Relaxed surfaces of La2InZn5 (Amm2)

Miller indices refer to the conventional cell with roughly a = 6.6 Å, b = 4.7 Å, c = 10.6 Å. A slab's termination, or an adsorbate's site, needn't be the most stable one. Unless it was free, the lattice is the bulk crystal's, which may come from another functional.

A (211) slab (4 In, 8 La and 20 Zn atoms), relaxed in PBEsol with the first 16 atoms held:
32
Lattice="5.8082 0 0 -2.0375 10.8084 0 0 0 24.6889" pbc="T T F"
Zn -0.255 6.924 10.432
In 3.772 4.729 10.486
La 0.805 9.8 10.743
Zn 0.081 0.7 10.97
Zn 3.667 1.95 10.99
La 0.895 3.706 11.273
Zn 3.763 8.768 11.537
Zn 1.967 6.624 11.645
Zn 3.667 3.529 13.044
In 1.887 1.334 13.098
La -1.08 6.405 13.355
Zn 1.967 8.113 13.581
Zn -0.255 9.363 13.602
La 4.818 0.312 13.885
Zn 1.878 5.373 14.148
Zn 0.081 3.229 14.257
In -0.251 8.183 7.813
Zn 1.504 10.246 7.923
La 4.805 2.317 8.225
Zn 1.965 3.849 8.392
Zn -0.091 5.414 8.436
La 2.705 7.049 8.591
Zn 1.936 1.361 9.02
Zn 3.868 10.024 8.951
Zn 1.72 0.058 15.78
In 3.748 8.715 15.79
La 2.803 3.051 16.01
Zn 3.646 6.028 16.211
Zn -0.029 4.589 16.278
La 0.891 7.587 16.442
Zn -0.056 1.884 16.455
Zn 2.036 10.761 16.724

A (113) slab (4 In, 8 La and 20 Zn atoms), relaxed in PBEsol with the first 16 atoms held:
32
Lattice="8.0831 0 0 4.019 7.8115 0 0 0 24.9023" pbc="T T F"
Zn 1.608 2.315 10.417
Zn 5.351 5.593 10.793
Zn 11.084 7.108 10.926
La 6.706 2.777 11.021
La 8.038 7.722 11.305
Zn 3.72 3.414 11.437
In 9.393 4.886 11.554
Zn 0.973 0.333 11.889
Zn 6.982 5.111 13.013
Zn 6.706 0.578 13.39
Zn 4.355 2.092 13.523
La 3.996 5.573 13.618
La 9.393 2.706 13.901
Zn 9.094 6.21 14.034
In 6.683 7.682 14.151
Zn 6.347 3.129 14.486
Zn 8.588 7.294 8.222
Zn 8.041 2.829 8.438
Zn 5.523 4.233 8.43
La 5.405 7.7 8.554
Zn 6.583 0.705 8.7
In 3.962 2.087 8.735
La 10.635 4.984 8.678
Zn 7.561 5.319 9.298
Zn 0.374 0.217 15.682
Zn 3.971 3.48 15.911
La 5.382 0.628 16.164
Zn 9.42 4.734 16.2
La 6.503 5.481 16.533
Zn 2.42 1.588 16.592
Zn 3.362 5.947 16.564
In 7.837 2.63 16.955

A (001) slab (3 In, 6 La and 15 Zn atoms), relaxed in PBEsol with the first 8 atoms held:
24
Lattice="4.6798 0 0 0 6.5906 0 0 0 29.4295" pbc="T T F"
La 2.34 0 13.136
Zn 0 2.074 13.276
Zn 0 4.517 13.276
Zn 2.34 3.295 14.21
In 0 0 15.249
Zn 2.34 1.295 16.165
Zn 2.34 5.295 16.165
La 0 3.295 16.294
La 0 0 7.822
Zn 2.34 2.073 8.113
Zn 2.34 4.518 8.113
Zn 0 3.295 8.83
In 2.34 0 9.97
Zn 0 1.31 10.819
Zn 0 5.28 10.819
La 2.34 3.295 11.089
La 0 0 18.421
Zn 2.34 2.051 18.597
Zn 2.34 4.539 18.597
Zn 0 3.295 19.453
In 2.34 0 20.803
Zn 0 1.336 21.297
Zn 0 5.255 21.297
La 2.34 3.295 21.464

A (101) slab (4 In, 8 La and 20 Zn atoms), relaxed in PBEsol with the first 13 atoms held:
32
Lattice="4.6798 0 0 0 12.509 0 0 0 25.9834" pbc="T T F"
Zn 0 0.616 11.22
Zn 2.34 4.526 11.291
Zn 0 3.089 11.837
In 2.34 11.664 11.838
La 0 6.297 12.389
Zn 2.34 8.895 12.562
Zn 0 11.76 13.422
La 2.34 1.877 13.526
Zn 2.34 5.134 14.021
Zn 0 9.044 14.091
In 0 3.673 14.639
Zn 2.34 7.608 14.638
La 2.34 10.816 15.189
Zn 0 2.558 7.917
La 2.34 5.181 8.042
Zn 0 0.004 8.626
Zn 2.34 8.725 8.663
In 0 7.1 8.919
Zn 2.34 11.28 8.861
La 2.34 1.814 9.675
Zn 0 4.396 9.762
La 0 9.903 10.52
Zn 2.34 7.189 10.638
Zn 0 0.922 15.252
Zn 2.34 3.729 16.236
La 0 6.444 16.273
Zn 2.34 1.1 16.658
Zn 0 9.531 16.937
Zn 0 12.002 17.208
In 2.34 8.329 17.469
La 0 2.679 17.81
Zn 2.34 5.502 18.017

A (115) slab (6 In, 12 La and 30 Zn atoms), relaxed in PBEsol with the first 18 atoms held:
48
Lattice="8.0831 0 0 1.3096 10.9205 0 0 0 26.302" pbc="T T F"
Zn 9.094 8.704 11.052
Zn 4.355 4.583 11.535
Zn 6.706 3.08 11.765
La 1.31 5.269 11.756
Zn 6.347 5.818 12.223
Zn 4.272 10.727 12.18
La 8.061 0.399 12.657
In 2.664 2.574 12.673
Zn 5.075 1.116 12.91
Zn 1.646 7.916 13.392
Zn 3.996 6.413 13.623
La 6.683 8.602 13.614
Zn 8.337 3.139 14.037
Zn 3.638 9.151 14.081
La 5.351 3.732 14.515
In 8.038 5.907 14.531
Zn 2.366 4.45 14.767
Zn 5.71 0.328 15.25
La 7.997 9.647 8.144
Zn 2.881 8.624 8.271
Zn 5.417 7.424 8.41
In 1.133 6.721 8.665
Zn 4.923 9.982 8.689
Zn 1.875 4.132 8.884
La 6.718 4.55 9.081
Zn 3.849 5.51 9.056
Zn 6.902 1.337 9.715
La 3.912 1.969 9.789
Zn 2.586 10.717 9.913
Zn 0.89 2.43 10.408
Zn 7.071 7.393 10.377
In 6.653 10.188 10.874
La 3.998 7.924 11.016
La 2.636 0.958 15.365
Zn 1.259 9.768 15.444
Zn 5.669 6.533 15.837
Zn 7.708 1.651 15.964
La 2.683 7.119 16.345
In 5.33 9.183 16.544
Zn 7.814 7.78 16.653
Zn 2.665 3.447 17.209
Zn 5.422 2.32 17.259
Zn 4.665 4.772 17.286
La 7.846 4.444 17.421
Zn 2.914 10.046 17.618
La 7.959 10.529 18.078
Zn 3.672 0.857 18.224
In 1.006 1.69 18.493

A (322) slab (7 In, 14 La and 35 Zn atoms), relaxed in PBEsol with the first 20 atoms held:
56
Lattice="5.8082 0 0 -0.1522 18.4082 0 0 0 26.2744" pbc="T T F"
In 5.657 13.054 11.252
Zn 5.649 17.201 11.719
Zn 5.553 10.374 12.146
Zn 3.852 15.094 12.131
La 2.781 12.153 12.176
La 4.728 7.411 12.32
Zn 1.967 9.134 12.303
Zn 3.667 4.52 12.421
In 1.887 2.355 12.786
Zn 1.878 6.502 13.253
La 4.818 1.454 13.71
Zn 0.081 4.395 13.664
Zn 1.63 18.083 13.679
Zn 3.852 16.843 13.836
La 0.805 15.12 13.854
Zn 5.553 12.229 13.954
In 3.772 10.064 14.319
Zn 3.763 14.211 14.786
Zn 3.667 7.384 15.213
Zn 1.967 12.104 15.198
In 1.643 16.036 7.975
Zn 3.534 17.968 8.088
Zn 2.013 1.563 8.943
La 4.575 15.01 9.013
Zn 1.798 13.449 9.228
Zn 0.039 17.85 9.16
La 0.868 10.366 9.342
Zn 3.843 11.865 9.31
Zn 5.429 7.495 9.46
In 3.676 5.451 9.654
Zn 3.812 9.511 10.273
Zn 3.762 2.785 10.485
Zn 1.997 7.423 10.474
La 0.835 4.422 10.594
Zn 0.043 1.351 10.8
Zn 1.562 15.347 10.86
La 2.791 18.126 10.925
La 0.881 9.067 15.124
La 2.798 4.433 15.318
Zn 0.032 6.097 15.42
Zn 1.757 1.527 15.479
In -0.12 17.735 15.943
Zn 5.744 3.53 16.27
Zn 3.932 1.178 16.74
Zn 5.566 15.092 16.723
La 2.791 16.642 16.733
La 4.691 12.138 16.951
Zn 3.588 9.156 17.142
Zn 1.857 13.674 17.054
In 1.843 7.042 17.449
Zn 1.822 11.031 17.513
Zn 0.144 9.19 18.024
Zn 3.825 3.097 18.17
Zn 1.685 4.461 18.216
La 0.872 1.557 18.301
La 4.786 6.059 18.288

A (113) slab (8 In, 16 La and 40 Zn atoms), relaxed in PBEsol with the first 24 atoms held:
64
Lattice="8.7847 0 0 1.3887 14.3752 0 0 0 26.0269" pbc="T T F"
La 6.846 3.573 11.305
La 3.148 10.76 11.305
Zn 1.04 5.441 11.437
Zn 6.127 12.629 11.437
In 4.944 1.071 11.554
In 1.246 8.258 11.554
Zn 5.828 6.474 11.889
Zn 2.13 13.662 11.889
Zn 4.041 3.318 13.013
Zn 9.128 10.505 13.013
Zn 8.668 1.489 13.39
Zn 4.97 8.677 13.39
Zn 8.94 4.272 13.523
Zn 5.242 11.46 13.523
La 3.086 6.184 13.618
La 8.173 13.371 13.618
La 3.005 0.074 13.901
La 8.092 7.261 13.901
Zn 5.985 1.942 14.034
Zn 2.287 9.13 14.034
In 6.19 4.759 14.151
In 2.492 11.947 14.151
Zn 1.988 2.975 14.486
Zn 7.074 10.163 14.486
Zn 2.988 10.062 8.26
Zn 2.354 1.408 8.525
Zn 2.628 4.217 8.52
Zn 7.561 8.507 8.523
La 5.547 0.119 8.634
La 5.614 5.866 8.605
Zn 7.654 11.499 8.614
La 1.855 13.145 8.612
La 1.838 7.178 8.663
Zn 5.033 8.845 8.696
In 5.041 11.812 8.747
Zn 8.47 1.765 8.839
In 8.756 4.486 8.759
Zn 9.531 10.07 9.337
Zn 4.499 2.9 9.439
Zn 7.905 6.704 10.434
Zn 4.191 13.958 10.405
Zn 7.63 0.525 10.899
Zn 3.689 5.024 10.857
Zn 3.983 7.759 10.853
Zn 8.824 12.151 10.893
La 1.751 2.457 11.218
La 6.862 9.631 11.164
Zn 5.411 6.899 15.698
Zn 1.087 5.355 15.781
Zn 1.775 14.048 15.761
Zn 6.327 12.358 15.922
Zn 1.2 8.082 16.147
Zn 4.883 0.828 16.202
La 8.084 2.572 16.16
La 4.414 9.788 16.177
La 9.277 11.004 16.534
La 4.326 3.805 16.566
Zn 7.485 5.628 16.646
Zn 3.943 12.844 16.606
Zn 8.256 13.974 16.636
Zn 3.111 6.694 16.695
In 2.287 1.336 16.892
In 7.358 8.503 16.944
Zn 1.553 3.99 17.735

A (124) slab (7 In, 14 La and 35 Zn atoms), relaxed in PBEsol with the first 18 atoms held:
56
Lattice="8.7847 0 0 0.1422 10.9978 0 0 0 27.3347" pbc="T T F"
Zn 0.349 10.721 11.948
Zn 6.178 8.336 12.001
La 3.247 6.501 12.545
Zn 4.345 9.824 12.63
In 0.143 8.011 12.726
Zn 1.363 4.025 12.911
Zn 5.99 2.159 12.978
La 7.026 5.521 13.074
Zn 4.047 3.737 13.645
Zn 1.091 1.352 13.698
La 7.088 10.515 14.242
Zn 8.043 2.84 14.327
In 3.841 1.027 14.423
Zn 5.203 8.038 14.608
Zn 1.046 6.173 14.675
La 2.081 9.535 14.771
Zn 7.887 7.75 15.342
Zn 4.932 5.365 15.395
La 4.391 4.557 8.119
Zn 7.386 3.025 8.191
Zn 3.191 1.685 8.255
Zn 1.148 2.998 8.435
Zn 7.397 0.254 8.892
In 1.386 10.922 9.069
Zn 5.448 1.759 9.279
La 4.511 9.617 9.269
Zn 7.233 5.257 9.512
Zn 2.676 6.99 9.666
La 8.292 8.336 9.669
Zn 5.35 6.77 10.117
Zn 2.343 4.275 10.358
La 8.219 2.564 10.988
Zn 0.5 5.756 10.977
In 5.088 3.994 11.057
Zn 2.257 9.171 11.245
Zn 6.269 0.035 11.281
La 3.124 1.454 11.387
La 1.95 3.532 15.856
Zn 3.084 6.886 16.033
In 7.715 5.063 16.167
Zn 0.098 1.044 16.306
La 5.817 2.498 16.377
Zn 4.859 10.201 16.38
Zn 2.744 0.757 16.986
Zn 8.899 9.215 17.171
La 5.774 7.507 17.579
Zn 7.03 10.715 17.559
Zn 3.83 5.018 17.897
In 2.851 9.033 18.021
Zn 8.448 3.234 18.138
La 0.995 6.449 18.224
Zn 6.153 4.482 18.699
Zn 4.018 2.081 18.882
Zn 2.015 3.436 18.901
La 0.786 0.478 19.217
In 6.599 1.68 19.543

A (211) slab (8 In, 16 La and 40 Zn atoms), relaxed in PBEsol with the first 26 atoms held:
64
Lattice="5.8082 0 0 1.7332 21.6168 0 0 0 26.0872" pbc="T T F"
Zn 3.667 3.529 11.83
Zn 1.63 14.338 11.83
In 1.887 1.334 11.884
In 5.657 12.143 11.884
La 4.728 6.405 12.141
La 2.69 17.213 12.141
Zn 1.967 8.113 12.368
Zn 5.553 9.363 12.389
Zn 5.737 18.922 12.368
Zn 3.515 20.171 12.389
La 4.818 0.312 12.671
La 2.781 11.12 12.671
Zn 1.878 5.373 12.935
Zn 5.649 16.181 12.935
Zn 5.889 3.229 13.044
Zn 3.852 14.037 13.044
Zn 1.782 0.134 14.442
Zn 5.553 10.943 14.442
In 3.772 8.748 14.496
In 1.734 19.556 14.496
La 2.843 3.01 14.753
La 6.613 13.819 14.753
Zn 5.889 4.718 14.98
Zn 3.667 5.968 15
Zn 3.852 15.527 14.98
Zn 1.63 16.777 15
Zn 6.854 18.231 8.603
In 3.666 4.802 9.225
In 1.641 15.572 9.193
Zn 3.49 17.585 9.227
Zn 5.429 6.853 9.326
La 0.869 9.73 9.622
La 4.625 20.525 9.553
Zn 5.849 0.537 9.804
Zn 3.771 2.038 9.808
Zn 3.843 11.246 9.786
Zn 1.78 12.809 9.829
La 4.574 14.391 9.943
La 0.816 3.669 9.998
Zn 1.981 6.644 10.341
Zn 3.812 8.772 10.425
Zn 5.6 17.272 10.532
Zn 1.73 19.679 10.507
La 4.655 18.483 15.153
La 0.848 7.684 15.283
Zn 1.988 10.697 15.517
Zn 5.771 21.484 15.516
Zn 5.773 2 15.578
Zn 3.735 12.809 15.556
In 1.885 5.327 17.134
Zn 3.709 7.49 17.128
In 5.628 16.138 17.159
Zn 1.538 18.284 17.168
La 4.69 10.51 17.365
La 2.638 21.262 17.378
Zn 3.869 1.199 17.565
Zn 1.758 2.639 17.6
Zn 1.849 12.038 17.585
Zn 5.525 13.46 17.584
Zn 1.935 9.304 17.743
Zn 5.583 20.117 17.711
La 4.832 4.193 17.806
La 2.775 15.015 17.842
Zn 3.906 18.174 18.022

A (010) slab (5 In, 10 La and 25 Zn atoms), relaxed in PBEsol:
40
Lattice="6.5906 0 0 0 10.632 0 0 0 24.9996" pbc="T T F"
In 0 2.182 7.575
La 3.295 1.202 7.808
Zn 1.293 6.612 7.785
Zn 5.297 6.612 7.785
La 0 9.545 7.761
Zn 2.041 4.145 7.947
Zn 4.55 4.145 7.947
Zn 3.295 8.585 7.9
Zn 1.271 1.35 10.088
Zn 5.32 1.35 10.088
La 0 4.373 10.143
La 3.295 6.465 10.128
Zn 2.063 9.545 10.146
Zn 4.528 9.545 10.146
Zn 3.295 3.237 10.238
In 0 7.57 10.217
La 3.295 1.144 12.5
In 0 2.268 12.5
Zn 2.069 4.224 12.5
Zn 4.522 4.224 12.5
Zn 1.311 6.656 12.5
Zn 5.279 6.656 12.5
Zn 3.295 8.587 12.5
La 0 9.742 12.5
Zn 3.295 3.237 14.761
In 0 7.57 14.783
Zn 1.271 1.35 14.912
Zn 5.32 1.35 14.912
La 0 4.373 14.856
La 3.295 6.465 14.872
Zn 2.063 9.545 14.853
Zn 4.528 9.545 14.853
Zn 2.041 4.145 17.053
Zn 4.55 4.145 17.053
Zn 3.295 8.585 17.099
La 3.295 1.202 17.191
Zn 1.293 6.612 17.215
Zn 5.297 6.612 17.215
La 0 9.545 17.239
In 0 2.182 17.425

A (311) slab (6 In, 12 La and 30 Zn atoms), relaxed in PBEsol with the first 19 atoms held:
48
Lattice="5.8082 0 0 -0.1522 14.4414 0 0 0 27.3617" pbc="T T F"
Zn 5.649 11.399 11.538
Zn 3.667 0.98 11.723
In 3.772 3.805 11.73
Zn 5.553 5.974 12.073
La 0.895 2.657 12.318
La 0.805 8.746 12.899
Zn 1.967 5.459 13.212
Zn 3.852 10.385 13.431
Zn 3.763 7.587 13.493
Zn 1.63 11.61 13.677
In 1.734 14.435 13.684
Zn 3.667 2.163 14.028
La 4.666 13.287 14.273
La 4.728 4.935 14.854
Zn 0.081 1.648 15.167
Zn 1.878 3.776 15.448
Zn 1.967 6.574 15.386
Zn 5.553 7.799 15.632
In 5.657 10.624 15.639
In 1.672 11.607 7.902
Zn 3.429 13.599 8.38
La 4.634 10.401 8.554
La 4.803 1.915 9.049
Zn -0.004 13.265 9.183
Zn 1.968 3.313 9.505
Zn 1.939 0.76 9.699
Zn 5.742 4.832 9.849
In 5.612 7.636 9.778
Zn 1.648 9.668 9.953
La 2.734 6.406 10.257
La 2.688 12.507 11.045
Zn 3.787 9.195 11.271
Zn -0.11 14.179 11.458
Zn 1.638 12.756 15.999
La 2.77 9.452 16.1
La 2.884 1.151 16.804
Zn 3.854 12.342 17.02
Zn 5.573 14.285 17.101
Zn 0.091 2.543 17.516
Zn 3.724 3.999 17.605
In 3.756 6.759 17.639
La 0.918 5.495 18.09
Zn 5.4 8.909 18.071
Zn 1.954 8.6 18.837
La 0.656 11.79 18.78
Zn 3.601 10.58 18.899
Zn 1.189 0.495 19.138
Zn 3.366 13.408 19.207

A (213) slab (5 In, 10 La and 25 Zn atoms), relaxed in PBEsol with the first 14 atoms held:
40
Lattice="8.7847 0 0 1.3471 8.7018 0 0 0 26.172" pbc="T T F"
Zn 2.088 0.881 11.917
La 5.7 7.43 12.11
In 5.044 4.353 12.316
Zn 7.794 5.133 12.472
Zn 6.085 1.745 12.641
Zn 8.769 2.524 12.759
La 9.478 8.164 12.948
Zn 2.895 6.014 13.1
Zn 0.842 4.849 14.062
La 3.106 2.697 14.255
In 3.798 8.322 14.461
Zn 5.2 0.399 14.617
Zn 4.839 5.713 14.786
Zn 7.522 6.492 14.904
In 9.02 5.066 7.835
La 9.62 8.267 7.926
Zn 1.045 2.512 8.333
Zn 2.694 5.953 8.338
La 3.084 0.185 8.795
Zn 3.622 3.401 8.751
Zn 6.839 6.659 8.999
La 6.893 3.57 9.811
Zn 4.627 5.704 9.795
In 6.246 0.437 10.104
Zn 8.967 1.221 10.366
Zn 8.823 6.488 10.489
Zn 2.607 7.279 10.684
Zn 4.156 2.01 10.989
La 1.88 4.137 10.96
La 6.984 3.354 15.101
Zn 0.395 1.199 15.397
Zn 7.015 0.18 16.253
La 1.871 6.738 16.461
In 1.178 3.595 16.735
Zn 3.825 4.37 16.739
Zn 4.886 1.885 16.899
Zn 2.421 1.084 17.019
Zn 8.031 5.428 17.249
La 5.732 7.429 17.164
Zn 5.933 4.218 17.889
